Relaxed structures from a DFT study of the reaction SiH2Cl* + H* → SiH2* + HCl(g) (elimination from an adsorbed fragment; the group's Cl leaves with the other site's H, and its Si atom bonds to that site) at an atom of a step's edge and the lower terrace's nearest (Si-SiH2Cl and C-H) on otherwise H-covered 4H-SiC(000-1) with bilayer steps

They can include metastable forms and reference structures, such as a clean host or a free molecule. Learned potentials proposed many of the starting structures, and made any amorphous part.

A slab (C80ClH73Si81), relaxed in r2SCAN+rVV10 with the first 96 atoms held:
235
Lattice="12.2996 0 0 0 21.3035 0 0 0 22.5" pbc="T T F"
H 0 0 6
H 3.075 0 6
H 6.15 0 6
H 9.225 0 6
H 1.537 2.663 6
H 4.612 2.663 6
H 7.687 2.663 6
H 10.762 2.663 6
H 0 5.326 6
H 3.075 5.326 6
H 6.15 5.326 6
H 9.225 5.326 6
H 1.537 7.989 6
H 4.612 7.989 6
H 7.687 7.989 6
H 10.762 7.989 6
H 0 10.652 6
H 3.075 10.652 6
H 6.15 10.652 6
H 9.225 10.652 6
H 1.537 13.315 6
H 4.612 13.315 6
H 7.687 13.315 6
H 10.762 13.315 6
H 0 15.978 6
H 3.075 15.978 6
H 6.15 15.978 6
H 9.225 15.978 6
H 1.537 18.641 6
H 4.612 18.641 6
H 7.687 18.641 6
H 10.762 18.641 6
Si 0 0 7.49
Si 3.075 0 7.49
Si 6.15 0 7.49
Si 9.225 0 7.49
Si 1.537 2.663 7.49
Si 4.612 2.663 7.49
Si 7.687 2.663 7.49
Si 10.762 2.663 7.49
Si 0 5.326 7.49
Si 3.075 5.326 7.49
Si 6.15 5.326 7.49
Si 9.225 5.326 7.49
Si 1.537 7.989 7.49
Si 4.612 7.989 7.49
Si 7.687 7.989 7.49
Si 10.762 7.989 7.49
Si 0 10.652 7.49
Si 3.075 10.652 7.49
Si 6.15 10.652 7.49
Si 9.225 10.652 7.49
Si 1.537 13.315 7.49
Si 4.612 13.315 7.49
Si 7.687 13.315 7.49
Si 10.762 13.315 7.49
Si 0 15.978 7.49
Si 3.075 15.978 7.49
Si 6.15 15.978 7.49
Si 9.225 15.978 7.49
Si 1.537 18.641 7.49
Si 4.612 18.641 7.49
Si 7.687 18.641 7.49
Si 10.762 18.641 7.49
C 0 1.775 8.117
C 3.075 1.775 8.117
C 6.15 1.775 8.117
C 9.225 1.775 8.117
C 1.537 4.438 8.117
C 4.612 4.438 8.117
C 7.687 4.438 8.117
C 10.762 4.438 8.117
C 0 7.101 8.117
C 3.075 7.101 8.117
C 6.15 7.101 8.117
C 9.225 7.101 8.117
C 1.537 9.764 8.117
C 4.612 9.764 8.117
C 7.687 9.764 8.117
C 10.762 9.764 8.117
C 0 12.427 8.117
C 3.075 12.427 8.117
C 6.15 12.427 8.117
C 9.225 12.427 8.117
C 1.537 15.09 8.117
C 4.612 15.09 8.117
C 7.687 15.09 8.117
C 10.762 15.09 8.117
C 0 17.753 8.117
C 3.075 17.753 8.117
C 6.15 17.753 8.117
C 9.225 17.753 8.117
C 1.537 20.416 8.117
C 4.612 20.416 8.117
C 7.687 20.416 8.117
C 10.762 20.416 8.117
Si 0 1.779 10.002
Si 3.075 1.779 10.003
Si 6.15 1.779 10.003
Si 9.225 1.779 10.002
Si 1.537 4.441 9.999
Si 4.611 4.438 9.997
Si 7.689 4.438 9.997
Si 10.762 4.441 9.999
Si 0 7.104 10
Si 3.072 7.105 9.997
Si 6.15 7.1 9.999
Si 9.228 7.105 9.997
Si 1.536 9.763 9.999
Si 4.611 9.759 10.004
Si 7.688 9.759 10.004
Si 10.763 9.763 9.999
Si 0 12.423 9.999
Si 3.075 12.423 9.999
Si 6.15 12.423 9.998
Si 9.225 12.422 9.999
Si 1.538 15.09 10.008
Si 4.612 15.089 10.008
Si 7.687 15.089 10.008
Si 10.762 15.089 10.008
Si 0 17.747 10.014
Si 3.075 17.747 10.014
Si 6.15 17.747 10.014
Si 9.225 17.747 10.014
Si 1.538 20.422 9.986
Si 4.612 20.422 9.986
Si 7.687 20.422 9.986
Si 10.762 20.422 9.986
C 1.537 0.889 10.591
C 4.612 0.889 10.591
C 7.687 0.889 10.591
C 10.762 0.889 10.591
C 0 3.555 10.591
C 3.074 3.555 10.592
C 6.15 3.556 10.592
C 9.225 3.554 10.591
C 1.537 6.216 10.583
C 4.609 6.215 10.575
C 7.69 6.215 10.575
C 10.762 6.216 10.583
C 0 8.875 10.632
C 3.073 8.875 10.631
C 6.15 8.862 10.648
C 9.226 8.875 10.631
C 1.537 11.534 10.63
C 4.613 11.532 10.63
C 7.686 11.532 10.63
C 10.762 11.534 10.63
C 0 14.196 10.628
C 3.075 14.195 10.629
C 6.15 14.194 10.629
C 9.224 14.195 10.628
C 0 19.537 10.567
C 3.075 19.537 10.567
C 6.15 19.537 10.567
C 9.225 19.537 10.567
C 1.537 16.867 10.664
C 4.613 16.867 10.664
C 7.687 16.867 10.664
C 10.762 16.867 10.663
H 1.537 0.883 11.692
H 4.612 0.883 11.692
H 7.687 0.884 11.692
H 10.763 0.883 11.692
H 0 3.558 11.693
H 3.076 3.559 11.693
H 6.15 3.559 11.693
H 9.224 3.558 11.693
H 1.538 6.201 11.682
H 4.581 6.191 11.673
H 7.719 6.191 11.674
H 10.761 6.201 11.682
H 0 19.584 11.661
H 3.075 19.584 11.661
H 6.15 19.584 11.661
H 9.225 19.584 11.661
Si 0 8.872 12.514
Si 3.068 8.875 12.511
Si 6.15 8.866 12.539
Si 9.232 8.875 12.511
Si 1.537 11.521 12.521
Si 4.612 11.521 12.52
Si 7.687 11.521 12.52
Si 10.763 11.521 12.521
Si 0 14.177 12.517
Si 3.075 14.176 12.517
Si 6.15 14.175 12.518
Si 9.225 14.176 12.517
Si 1.537 16.845 12.565
Si 4.613 16.844 12.565
Si 7.687 16.845 12.565
Si 10.762 16.845 12.565
H -0.001 7.47 13.038
H 3.062 7.474 13.032
H 9.239 7.474 13.032
C 1.535 9.742 13.121
C 4.604 9.743 13.125
C 7.695 9.742 13.125
C 10.765 9.742 13.121
C 0 12.402 13.116
C 3.075 12.401 13.116
C 6.15 12.399 13.117
C 9.225 12.401 13.117
C 1.538 15.053 13.115
C 4.612 15.051 13.115
C 7.687 15.052 13.115
C 10.762 15.052 13.114
C 0 17.603 13.313
C 3.075 17.602 13.313
C 6.15 17.603 13.313
C 9.225 17.603 13.313
H 0 18.693 13.301
H 3.076 18.693 13.299
H 6.149 18.693 13.299
H 9.224 18.693 13.3
H 4.965 5.97 13.767
H 7.345 5.981 13.777
Si 6.15 6.862 13.835
H 1.538 9.741 14.221
H 4.596 9.75 14.224
H 7.703 9.75 14.224
H 10.762 9.741 14.22
H 0 12.409 14.217
H 3.076 12.407 14.217
H 6.15 12.403 14.218
H 9.224 12.407 14.217
H 1.537 15.04 14.216
H 4.612 15.039 14.216
H 7.688 15.04 14.216
H 10.762 15.04 14.215
H 0 17.303 14.369
H 3.075 17.303 14.37
H 6.15 17.304 14.37
H 9.225 17.304 14.37
Cl 6.138 7.633 15.78

A slab (C80H72Si81), relaxed in r2SCAN+rVV10 with the first 96 atoms held:
233
Lattice="12.2996 0 0 0 21.3035 0 0 0 22.5" pbc="T T F"
H 0 0 6
H 3.075 0 6
H 6.15 0 6
H 9.225 0 6
H 1.537 2.663 6
H 4.612 2.663 6
H 7.687 2.663 6
H 10.762 2.663 6
H 0 5.326 6
H 3.075 5.326 6
H 6.15 5.326 6
H 9.225 5.326 6
H 1.537 7.989 6
H 4.612 7.989 6
H 7.687 7.989 6
H 10.762 7.989 6
H 0 10.652 6
H 3.075 10.652 6
H 6.15 10.652 6
H 9.225 10.652 6
H 1.537 13.315 6
H 4.612 13.315 6
H 7.687 13.315 6
H 10.762 13.315 6
H 0 15.978 6
H 3.075 15.978 6
H 6.15 15.978 6
H 9.225 15.978 6
H 1.537 18.641 6
H 4.612 18.641 6
H 7.687 18.641 6
H 10.762 18.641 6
Si 0 0 7.49
Si 3.075 0 7.49
Si 6.15 0 7.49
Si 9.225 0 7.49
Si 1.537 2.663 7.49
Si 4.612 2.663 7.49
Si 7.687 2.663 7.49
Si 10.762 2.663 7.49
Si 0 5.326 7.49
Si 3.075 5.326 7.49
Si 6.15 5.326 7.49
Si 9.225 5.326 7.49
Si 1.537 7.989 7.49
Si 4.612 7.989 7.49
Si 7.687 7.989 7.49
Si 10.762 7.989 7.49
Si 0 10.652 7.49
Si 3.075 10.652 7.49
Si 6.15 10.652 7.49
Si 9.225 10.652 7.49
Si 1.537 13.315 7.49
Si 4.612 13.315 7.49
Si 7.687 13.315 7.49
Si 10.762 13.315 7.49
Si 0 15.978 7.49
Si 3.075 15.978 7.49
Si 6.15 15.978 7.49
Si 9.225 15.978 7.49
Si 1.537 18.641 7.49
Si 4.612 18.641 7.49
Si 7.687 18.641 7.49
Si 10.762 18.641 7.49
C 0 1.775 8.117
C 3.075 1.775 8.117
C 6.15 1.775 8.117
C 9.225 1.775 8.117
C 1.537 4.438 8.117
C 4.612 4.438 8.117
C 7.687 4.438 8.117
C 10.762 4.438 8.117
C 0 7.101 8.117
C 3.075 7.101 8.117
C 6.15 7.101 8.117
C 9.225 7.101 8.117
C 1.537 9.764 8.117
C 4.612 9.764 8.117
C 7.687 9.764 8.117
C 10.762 9.764 8.117
C 0 12.427 8.117
C 3.075 12.427 8.117
C 6.15 12.427 8.117
C 9.225 12.427 8.117
C 1.537 15.09 8.117
C 4.612 15.09 8.117
C 7.687 15.09 8.117
C 10.762 15.09 8.117
C 0 17.753 8.117
C 3.075 17.753 8.117
C 6.15 17.753 8.117
C 9.225 17.753 8.117
C 1.537 20.416 8.117
C 4.612 20.416 8.117
C 7.687 20.416 8.117
C 10.762 20.416 8.117
Si 0.003 1.78 10.002
Si 3.08 1.784 10.003
Si 6.153 1.777 9.997
Si 9.226 1.779 10.003
Si 1.544 4.443 9.998
Si 7.695 4.442 9.995
Si 10.768 4.441 9.998
Si 4.628 4.456 10.029
Si 0.01 7.104 10
Si 3.104 7.104 10.038
Si 6.166 7.116 9.97
Si 9.24 7.107 9.985
Si 1.526 9.764 9.995
Si 4.6 9.769 9.99
Si 7.678 9.759 9.996
Si 10.753 9.759 9.999
Si 3.065 12.424 9.998
Si 6.14 12.417 10
Si 9.213 12.415 10.002
Si 12.288 12.422 9.998
Si 1.53 15.088 10.008
Si 4.606 15.086 10.009
Si 7.68 15.083 10.009
Si 10.753 15.085 10.009
Si 3.071 17.745 10.015
Si 6.146 17.744 10.015
Si 9.22 17.744 10.015
Si 12.295 17.745 10.015
Si 1.538 20.423 9.987
Si 4.612 20.422 9.987
Si 7.687 20.421 9.986
Si 10.762 20.422 9.987
C 1.541 0.892 10.591
C 4.615 0.89 10.59
C 7.689 0.888 10.59
C 10.764 0.89 10.591
C 6.162 3.548 10.587
C 0.006 3.556 10.591
C 3.083 3.562 10.595
C 9.23 3.556 10.592
C 1.553 6.216 10.588
C 7.709 6.227 10.553
C 10.772 6.217 10.579
C 3.063 8.888 10.625
C 6.134 8.883 10.596
C 9.215 8.87 10.627
C 12.291 8.874 10.631
C 1.525 11.536 10.628
C 4.599 11.534 10.63
C 7.674 11.521 10.635
C 10.751 11.529 10.631
C 3.066 14.195 10.628
C 6.142 14.188 10.63
C 9.214 14.186 10.631
C 12.289 14.194 10.628
C -0.001 19.537 10.568
C 3.075 19.536 10.568
C 6.149 19.535 10.568
C 9.224 19.535 10.568
C 4.669 6.234 10.703
C 1.531 16.865 10.664
C 4.607 16.863 10.665
C 7.682 16.861 10.666
C 10.755 16.862 10.665
H 7.758 6.219 11.647
H 1.54 0.886 11.692
H 4.617 0.886 11.691
H 7.685 0.885 11.691
H 10.764 0.884 11.692
H 6.173 3.53 11.685
H 0.005 3.56 11.692
H 3.071 3.563 11.697
H 9.226 3.561 11.693
H 1.537 6.189 11.688
H 10.765 6.203 11.678
H 0 19.583 11.663
H 3.075 19.583 11.662
H 6.15 19.583 11.662
H 9.224 19.582 11.662
Si 5.24 6.405 12.534
Si 6.033 8.752 12.471
Si 9.192 8.826 12.506
Si 3.002 8.909 12.501
Si 12.266 8.871 12.512
Si 1.502 11.534 12.517
Si 4.583 11.506 12.521
Si 7.64 11.452 12.525
Si 10.731 11.501 12.521
Si 9.197 14.145 12.52
Si 3.057 14.17 12.516
Si 6.134 14.154 12.519
Si 12.275 14.171 12.516
Si 1.523 16.837 12.565
Si 4.601 16.832 12.566
Si 7.673 16.828 12.566
Si 10.743 16.829 12.566
H 6.312 5.416 12.829
H 9.242 7.417 13.009
H 2.906 7.519 13.004
H 12.293 7.471 13.039
C 7.605 9.618 13.114
C 4.557 9.727 13.114
C 10.716 9.719 13.119
C 1.478 9.77 13.119
C 3.047 12.397 13.115
C 6.123 12.371 13.121
C 9.179 12.354 13.12
C 12.262 12.4 13.115
C 1.517 15.044 13.114
C 4.598 15.037 13.116
C 7.667 15.033 13.118
C 10.733 15.033 13.116
C 3.062 17.589 13.314
C 6.138 17.588 13.316
C 9.208 17.588 13.316
C 12.281 17.586 13.315
H 3.065 18.68 13.302
H 6.14 18.679 13.3
H 9.203 18.678 13.301
H 12.271 18.677 13.303
H 4.224 6.06 13.563
H 7.614 9.629 14.213
H 4.574 9.713 14.212
H 10.726 9.721 14.218
H 1.498 9.762 14.218
H 3.048 12.406 14.216
H 6.122 12.382 14.221
H 9.194 12.37 14.221
H 12.272 12.407 14.216
H 1.519 15.033 14.215
H 4.597 15.028 14.216
H 7.67 15.023 14.219
H 10.741 15.024 14.217
H 3.063 17.29 14.371
H 6.138 17.29 14.373
H 9.211 17.29 14.373
H 12.285 17.286 14.371
